Relaxed structures: amorphous Si61Mg32Ti7 oxide

A learned potential made each cell by melting and quenching, and DFT then relaxed it at 0 K.

A cell of the glass, with its volume free (Mg12O64Si23Ti3), relaxed in r2SCAN+rVV10:
102
Lattice="11.2411 0 0 0 11.2411 0 0 0 11.2411" pbc="T T T"
O 7.877 3.054 0.42
O 1.332 4.085 0.395
O 10.944 10.871 0.39
Si 0.575 2.678 0.527
Si 6.242 3.407 0.52
O 4.678 9.895 0.519
O 6.024 5.032 0.598
O 6.922 7.469 0.601
Mg 9.13 10.937 0.932
Mg 6.627 9.414 1.039
O 10.693 7.589 1.102
O 6.988 0.121 1.495
Si 6.617 6.238 1.552
O 5.913 2.751 1.946
O 8.772 9.312 1.894
O 0.31 2.542 2.104
O 2.327 10.776 2.249
Si 10.078 8.501 2.286
Mg 4.199 10.476 2.345
O 9.281 1.208 2.422
Ti 7.296 1.564 2.371
O 7.889 5.748 2.491
O 5.441 6.681 2.603
O 0.015 9.375 2.972
Si 10.644 1.699 3.095
O 5.838 9.325 3.062
Si 1.231 10.362 3.278
O 9.727 7.469 3.551
Si 5.751 7.838 3.699
O 0.423 0.566 3.783
Si 8.406 6.515 3.847
O 7.038 1.21 4.078
O 7.204 7.472 4.352
O 4.332 11.073 4.38
O 10.404 2.537 4.491
O 0.899 5.606 4.577
O 1.972 9.741 4.618
Mg 6.313 10.684 4.571
O 2.083 3.269 4.818
O 4.65 7.857 4.879
O 9.068 5.636 5.012
Mg 10.806 6.773 5.146
O 3.554 5.528 5.244
Mg 8.535 1.297 5.323
Ti 1.046 1.937 5.299
Si 2.077 4.877 5.322
Si 3.138 10.645 5.356
Mg 9.625 3.955 5.678
O 7.965 10.535 5.696
O 2.088 0.564 5.97
Si 4.31 6.73 6.011
O 10.062 0.599 6.405
O 8.201 2.867 6.375
O 5.703 6.204 6.615
O 3.77 9.955 6.669
Si 9.109 10.573 6.827
O 1.801 4.783 6.936
O 0.666 2.42 7.001
O 10.374 9.539 6.997
O 10.946 7.082 7.086
O 3.433 7.415 7.189
Mg 0.522 11.18 7.315
O 10.412 4.486 7.411
O 1.521 9.136 7.637
Si 0.644 3.937 7.657
Si 7.587 3.332 7.778
O 7.63 4.964 7.824
Si 0.03 8.454 7.826
Si 3.167 8.918 7.759
Si 6.714 6.363 7.864
O 7.916 7.444 7.851
O 6.104 2.757 7.977
Mg 9.416 6.099 8.02
O 8.44 10.77 8.268
O 3.86 1.57 8.761
O 8.534 2.91 9.048
O 0.86 0.286 9.149
Si 5.342 1.882 9.137
Mg 2.112 1.822 9.243
O 1.195 3.623 9.158
O 3.843 9.226 9.165
O 6.01 6.585 9.283
O 6.247 0.534 9.356
O 10.928 8.551 9.394
Si 7.629 11.015 9.627
O 3.365 4.841 10.048
O 0.889 6.068 9.971
O 9.294 6.475 10.015
Mg 7.61 7.704 9.975
Si 1.825 4.782 10.247
O 8.593 0.798 10.55
Si 8.878 2.41 10.524
O 5.502 2.79 10.503
Mg 4.548 6.234 10.479
O 7.575 9.661 10.475
Ti 10.81 7.158 10.588
Si 0.983 11.12 10.748
Si 3.549 9.168 10.826
O 2.142 10.016 10.894
O 10.384 2.699 10.981
O 1.531 1.484 11.183
O 3.463 7.622 11.182

A cell of the glass, with its volume free (Mg12O62Si23Ti2), relaxed in r2SCAN+rVV10:
99
Lattice="10.6842 0 0 0 10.6842 0 0 0 10.6842" pbc="T T T"
Ti 1.711 3.225 0.077
Mg 8.088 10.402 0.199
O 0.723 4.686 0.302
Si 3.462 9.952 0.268
O 3.983 6.285 0.392
O 5.625 4.158 0.465
O 7.319 6.297 0.501
O 7.527 1.66 0.573
O 1.95 10.024 0.81
Si 0.263 6.146 0.857
Si 6.865 4.982 1.33
Si 4.507 5.074 1.295
O 4.526 9.901 1.5
Mg 0.548 0.828 1.573
O 2.149 2.076 1.552
O 8.041 3.975 1.616
O 9.695 9.773 1.61
O 3.242 4.178 1.707
O 1.377 6.946 1.744
Si 8.189 2.363 1.865
O 9.754 5.898 1.903
Mg 0.967 8.902 2.047
O 7.085 9.624 2.026
O 9.684 1.92 2.231
O 4.808 2.229 2.38
O 5.691 5.479 2.384
Si 3.263 2.728 2.568
Si 5.553 9.639 2.697
Si 8.594 9.398 2.76
O 8.569 7.825 3.114
O 7.294 2.08 3.205
Si 9.354 6.434 3.371
O 0.733 0.107 3.454
Si 5.778 1.747 3.617
O 1.389 4.756 3.598
Ti 1.766 6.4 3.617
O 5.107 8.396 3.623
O 5.531 0.154 3.763
O 3.634 6.226 3.815
O 1.766 8.492 3.849
O 2.998 2.613 4.105
O 8.336 5.389 4.059
O 8.73 10.213 4.127
Mg 9.85 1.298 4.159
O 10.623 6.743 4.327
Si 4.776 7.09 4.52
Si 1.429 9.89 4.597
O 6.176 6.494 4.908
O 5.479 2.29 5.098
O 0.551 2.454 5.248
Mg 1.952 3.779 5.254
O 2.765 10.469 5.26
Si 7.592 5.964 5.426
Mg 3.684 1.46 5.644
O 8.807 2.315 5.579
Mg 8.776 9.164 5.806
O 0.26 9.635 5.857
Mg 7.034 2.868 6.046
O 8.552 7.157 5.981
O 4.132 7.38 6.083
O 1.923 5.838 6.2
Si 10.126 2.923 6.28
Mg 10.537 6.358 6.275
O 7.293 4.752 6.417
Mg 3.68 9.327 6.544
O 10.045 4.509 6.705
O 2.812 2.729 6.849
Si 3.277 6.225 7.011
O 7.984 10.405 7.011
O 4.474 0.229 7.267
O 4.173 4.842 7.283
O 2.166 8.655 7.404
Si 0.748 9.284 7.427
O 10.39 2.324 7.806
O 7.522 2.348 7.932
Mg 8.47 4.398 7.899
O 10.312 8.13 7.876
Si 3.635 3.459 7.987
Si 7.754 0.752 8.16
O 0.636 10.575 8.396
O 4.87 2.489 8.583
O 3.186 6.672 8.571
Si 4.837 0.806 8.695
O 8.486 6.522 8.743
Si 10.523 1.188 8.909
O 6.394 0.436 9.133
O 5.752 6.938 9.179
O 9.004 0.71 9.289
O 7.168 4.56 9.278
Si 9.447 7.766 9.266
O 2.757 3.659 9.377
Si 7.112 6.133 9.568
Si 4.212 7.143 9.713
Mg 6.564 2.81 9.818
O 8.498 8.845 9.862
O 3.853 0.524 9.96
O 3.868 8.669 10.037
O 0.543 1.822 10.249
O 10.537 7.095 10.295

A cell of the glass, with its volume free (Mg12O64Si23Ti3), relaxed in r2SCAN+rVV10:
102
Lattice="10.9765 0 0 0 10.9765 0 0 0 10.9765" pbc="T T T"
O 0.227 5.481 0.059
O 4.613 4.268 0.181
Si 3.508 5.417 0.26
Si 4.723 2.683 0.584
O 4.188 6.859 0.678
O 6.277 2.424 0.844
Si 10.029 1.174 0.872
O 6.747 6.793 1.128
O 8.87 2.219 1.232
Si 7.962 5.695 1.165
O 8.409 9.034 1.157
Mg 1.475 10.757 1.314
O 2.466 5.132 1.481
O 9.322 6.533 1.58
O 10.882 8.619 1.583
O 2.389 8.813 1.595
Ti 0.726 5.348 1.806
Si 5.359 7.226 1.809
O 5.186 8.832 1.849
O 3.741 2.46 1.867
Si 9.395 8.116 2.015
O 10.778 0.458 2.084
O 7.681 4.689 2.373
Si 1.206 8.326 2.523
O 4.887 0.312 2.614
Mg 7.47 2.743 2.572
O 0.331 3.793 2.608
O 2.25 0.498 2.956
Si 3.623 1.286 2.973
O 0.937 6.786 3.056
Si 5.292 9.832 3.14
O 5.278 6.617 3.327
O 6.875 9.845 3.537
O 9.219 8.17 3.631
O 5.937 3.295 3.821
Mg 6.484 5.139 3.791
O 1.06 9.186 3.903
Mg 0.502 0.262 3.984
Si 0.493 3.561 4.219
O 4.347 9.302 4.376
O 3.853 1.801 4.488
O 8.456 2.901 4.498
O 0.095 2.094 4.725
O 1.978 4.022 4.662
O 9.527 10.606 4.749
O 10.434 4.713 4.841
Ti 8.142 9.454 4.759
Mg 10.929 7.716 4.866
Si 5.071 2.718 5.023
Mg 5.135 7.661 5.092
Mg 2.518 9.535 5.228
Si 8.977 4.174 5.309
O 7.919 5.441 5.283
Mg 9.365 1.418 5.407
O 7.035 7.783 5.541
O 4.378 3.976 5.814
O 1.661 0.103 6.018
O 5.921 1.799 6.041
Si 2.763 3.956 6.09
O 7.201 10.376 6.103
O 9.549 7.579 6.242
O 1.534 7.95 6.185
Si 8.099 6.818 6.273
O 4.168 7.279 6.74
Si 6.781 0.728 6.853
O 2.369 2.607 6.855
O 9.197 3.795 6.889
O 2.359 5.262 6.937
O 8.251 1.471 7.127
Si 1.913 1.102 7.246
Ti 2.238 6.989 7.456
O 8.039 6.373 7.815
Si 8.434 2.876 7.977
O 3.097 0.519 8.219
O 0.583 1.336 8.214
O 5.772 8.763 8.234
O 6.081 0.435 8.263
Mg 9.782 7.359 8.313
Si 4.729 7.511 8.279
O 0.613 6.491 8.569
O 7.138 3.413 8.708
O 3.243 7.962 8.917
O 5.307 6.252 9.014
O 0.746 3.809 9.076
Mg 6.952 5.362 9.096
O 9.43 2.553 9.226
Si 5.997 10.063 9.151
Si 0.087 2.359 9.369
Si 1.008 5.302 9.629
O 9.453 8.591 9.664
Si 3.464 0.42 9.79
O 2.605 5.501 9.898
O 4.634 10.225 10.034
O 7.232 9.985 10.114
O 4.047 1.82 10.34
Si 8.726 9.607 10.623
O 2.318 10.655 10.614
Mg 7.811 2.981 10.697
O 8.022 4.969 10.717
O 9.491 0.051 10.785
Mg 3.293 8.792 10.835
O 0.26 1.898 10.909

A cell of the glass, with its volume free (Mg12O64Si23Ti3), relaxed in r2SCAN+rVV10:
102
Lattice="10.9826 0 0 0 10.9826 0 0 0 10.9826" pbc="T T T"
Si 9.284 0.275 0.025
O 1.943 3.263 0.094
Si 10.122 6.018 0.224
O 5.298 5.682 0.438
O 8.69 5.399 0.637
O 5.902 3.205 0.844
O 2.906 9.886 0.989
Si 1.629 8.913 1.214
Si 4.497 9.709 1.239
O 10.849 6.654 1.482
O 8.508 3.039 1.579
Si 5.66 4.634 1.594
O 9.236 0.226 1.699
O 4.797 8.203 1.676
O 0.496 9.762 1.947
Ti 2.25 3.228 2.036
O 1.882 5.065 1.979
Si 8.469 4.577 2.118
O 3.648 1.99 2.206
O 5.088 10.818 2.25
O 2.015 7.703 2.252
O 6.954 5.023 2.501
Si 1.122 6.345 2.495
O 4.436 4.533 2.623
Si 10.166 10.239 2.707
Mg 7.96 1.623 2.773
O 0.924 2.508 2.921
Si 4.707 1.188 3.104
O 9.61 4.83 3.155
O 9.276 9.045 3.326
O 6.116 1.802 3.617
Mg 4.681 7.856 3.576
O 10.716 0.264 3.875
O 6.492 8.431 3.859
Mg 10.572 3.47 4.064
O 0.788 6.148 4.079
O 8.15 0.193 4.243
O 2.745 3.663 4.243
Si 3.933 4.723 4.167
O 3.717 6.32 4.387
O 3.853 0.791 4.488
Ti 7.786 9.282 4.5
O 9.106 2.285 4.659
O 3.54 9.091 4.71
Mg 1.904 1.924 4.781
Si 9.578 0.753 4.937
O 5.103 4.265 5.214
Mg 6.914 1.441 5.443
O 9.461 6.349 5.421
Mg 2.565 7.526 5.396
Si 3.341 10.515 5.441
Si 0.065 6.498 5.513
O 6.951 6.13 5.713
O 0.517 2.893 5.829
O 0.667 7.955 5.806
O 1.843 10.978 5.777
O 6.613 10.423 5.93
O 8.251 8.494 6.15
Si 6.031 4.952 6.321
Si 8.241 6.886 6.305
O 9.886 10.922 6.299
O 0.482 5.375 6.638
Mg 0.504 9.758 6.597
O 6.972 3.731 6.804
O 4.191 10.52 6.87
Si 0.173 3.812 7.105
O 5.516 8.212 7.117
Si 5.631 9.818 7.051
O 3.031 7.297 7.245
O 7.867 1.459 7.276
O 9.568 3.634 7.524
O 5.169 5.656 7.505
Mg 8.362 10.468 7.457
Si 8.096 2.986 7.74
Si 4.525 7.119 7.797
O 8.409 6.574 7.905
O 0.785 8.921 8.402
O 6.49 10.154 8.427
O 1.008 3.527 8.481
O 9.243 9.016 8.674
Mg 2.13 7.494 9.016
Si 8.491 7.632 9.133
O 7.646 3.279 9.303
O 4.594 3.713 9.301
O 4.29 7.254 9.413
O 2.07 5.616 9.744
Si 10.788 8.877 9.679
O 5.506 1.126 9.801
Si 1.292 4.206 9.942
Si 6.284 10.731 9.948
Ti 5.869 2.886 10.032
O 9.937 7.234 10.049
Mg 3.97 5.351 10.053
O 7.272 7.712 10.075
O 9.76 1.6 10.334
O 10.733 4.678 10.478
O 10.285 10.047 10.647
O 7.738 10.868 10.606
Mg 9.121 3.321 10.689
O 1.148 8.354 10.723
O 5.319 9.729 10.785
Mg 5.621 7.54 10.958

A cell of the glass, with its volume free (Mg12O62Si23Ti2), relaxed in r2SCAN+rVV10:
99
Lattice="10.7194 0 0 0 10.7194 0 0 0 10.7194" pbc="T T T"
Si 8.721 0.635 0.141
O 1.477 5.24 0.144
O 1.274 0.282 0.172
O 4.769 1.719 0.203
O 7.246 1.259 0.254
O 1.67 2.544 0.697
O 6.792 8.017 0.9
Si 2.096 4.139 1.146
Mg 3.339 7.479 1.061
O 3.647 4.159 1.168
O 6.958 5.35 1.175
O 0.164 8.446 1.211
Si 5.988 1.557 1.276
Si 1.733 1.073 1.521
O 9.202 0.354 1.645
Si 6.429 6.82 1.846
O 5.664 0.216 2.125
O 4.852 6.468 2.122
O 6.138 2.855 2.196
O 3.088 0.679 2.262
O 3.885 8.859 2.312
O 9.203 2.886 2.41
O 2.014 6.956 2.42
O 1.234 4.244 2.484
Si 0.537 7.6 2.475
Mg 4.766 4.407 2.646
O 0.62 1.066 2.712
Mg 7.69 3.993 2.669
Si 4.275 10.324 2.679
Si 9.666 1.443 2.778
O 10.108 6.459 2.867
O 7.13 6.762 3.37
Mg 3.574 7.054 3.688
O 0.498 8.54 3.91
Si 1.862 4.392 3.958
O 3.325 5.021 4.023
O 6.06 4.577 4.216
O 9.448 0.927 4.306
Si 10.011 5.855 4.348
O 4.443 10.389 4.337
O 1.938 2.802 4.38
Mg 0.433 10.677 4.444
O 8.846 4.671 4.531
Si 6.323 6.143 4.656
O 0.713 5.192 4.793
O 5.142 7.117 5.102
O 2.732 8.227 5.063
O 6.458 1.414 5.183
Si 5.104 0.647 5.428
Si 1.187 8.233 5.417
O 9.515 6.902 5.482
O 4.105 1.937 5.711
Mg 8.283 1.323 5.827
Si 2.466 2.182 5.751
Mg 5.773 3.311 5.808
O 1.723 0.76 5.931
Si 8.308 4.69 6.106
O 7.091 5.837 6.139
Mg 4.28 8.58 6.091
O 0.477 9.575 6.08
O 7.76 3.232 6.511
O 0.978 7.186 6.637
O 5.167 10.355 6.727
O 2.27 3.36 6.816
O 4.733 4.495 7.121
O 9.402 5.015 7.248
O 8.96 0.326 7.315
Ti 10.036 6.887 7.342
Si 1.208 10.409 7.363
Mg 5.59 6.205 7.685
O 2.573 9.536 7.658
Si 3.333 4.07 7.808
O 4.414 7.763 7.906
O 8.884 8.184 8.065
O 1.309 1.104 8.257
Si 9.095 9.823 8.336
Si 5.691 10.594 8.326
O 5.763 1.506 8.473
O 2.539 5.311 8.471
O 0.12 9.71 8.508
O 6.991 9.704 8.525
Mg 9.286 3.526 8.648
Si 3.52 8.79 8.793
O 0.112 6.351 8.945
O 3.596 2.94 8.959
O 0.53 3.646 9.082
Si 1.137 5.181 9.3
O 6.679 6.301 9.329
O 4.516 10.003 9.28
Si 5.044 2.534 9.568
Ti 0.778 1.852 9.743
O 5.912 3.863 9.811
Mg 7.344 8.168 9.792
O 9.673 1.684 9.962
O 8.468 4.38 10.04
O 8.875 9.959 10.019
O 2.681 8.247 10.055
Si 7.039 4.985 10.239
Mg 0.826 9.092 10.311

A cell of the glass, with its volume free (Mg12O62Si22Ti3), relaxed in r2SCAN+rVV10:
99
Lattice="10.964 0 0 0 10.964 0 0 0 10.964" pbc="T T T"
O 1.055 0.139 0.094
Si 9.952 3.156 0.057
Si 4.512 10.404 0.079
O 5.932 10.763 0.762
O 0.202 5.85 0.881
O 1.436 8.492 0.955
Si 1.713 10.026 1.162
O 3.308 10.39 1.162
O 5.965 7.858 1.263
Mg 4.795 6.366 1.456
Si 7.54 8.016 1.495
O 9.585 3.455 1.635
O 7.829 1.291 1.812
O 7.909 9.53 2.003
Si 6.971 10.867 1.989
Mg 9.661 5.559 2.127
Mg 1.254 6.998 2.125
O 8.146 6.812 2.396
O 0.977 10.5 2.548
Si 8.822 2.307 2.57
O 3.089 6.577 2.59
O 10.005 1.417 3.19
O 1.589 1.994 3.161
O 5.359 5.65 3.243
O 4.309 1.822 3.314
O 3.095 4.131 3.286
Si 0.525 0.81 3.407
O 6.221 10.959 3.398
O 8.016 3.364 3.495
O 10.846 6.248 3.543
Si 2.971 2.609 3.743
Si 3.787 5.566 3.658
Mg 7.04 6.333 4.249
Si 5.325 0.989 4.313
O 10.454 8.586 4.56
O 0.452 0.186 4.909
Si 10.291 6.971 4.891
O 6.327 2.05 5.04
Si 7.383 3.25 5.015
O 3.561 5.848 5.247
O 8.771 6.682 5.335
O 1.991 8.956 5.333
Si 0.491 9.573 5.324
O 4.509 0.228 5.386
O 2.772 2.552 5.363
O 6.742 4.638 5.471
O 8.732 2.847 5.833
O 6.032 7.244 5.77
Mg 2.319 7.127 5.956
O 0.335 6.594 6.196
Mg 3.321 10.115 6.163
Mg 5.205 5.483 6.311
O 6.628 9.696 6.752
O 0.003 9.615 6.888
Ti 2.222 2.338 7.013
O 0.28 2.582 6.989
Si 5.805 8.312 6.964
O 8.558 0.336 7.1
Ti 9.521 1.869 7.1
Mg 0.123 4.748 7.219
O 4.244 8.731 7.174
O 2.059 0.33 7.25
Mg 8.235 6.806 7.3
O 2.038 4.224 7.459
O 9.262 5.142 7.745
Si 7.208 10.767 7.81
O 2.463 7.017 7.943
O 3.78 2.224 7.96
Si 0.896 10.441 7.982
O 6.166 0.984 8.236
O 4.539 5.085 8.202
O 6.465 7.515 8.241
Mg 0.336 7.592 8.253
O 8.699 2.645 8.493
Ti 2.709 5.392 8.633
O 9.379 7.986 8.563
O 10.849 0.517 8.742
O 6.981 4.776 8.696
Si 8.484 4.22 8.784
Mg 3.249 8.604 8.851
O 1.437 9.249 8.9
Si 4.915 1.712 8.992
O 0.558 5.742 9.09
O 7.593 9.952 9.18
Si 5.548 4.648 9.445
Si 8.739 8.918 9.708
O 5.371 3.07 9.806
O 4.218 0.652 9.988
Mg 6.031 7.67 10.171
O 4.553 9.018 10.181
Si 10.595 0.268 10.35
O 8.95 4.252 10.352
O 2.537 5.219 10.485
O 9.786 9.854 10.524
O 0.49 3.557 10.608
Si 0.893 5.16 10.585
O 5.394 5.743 10.609
O 9.769 1.568 10.848
O 8.033 7.939 10.837
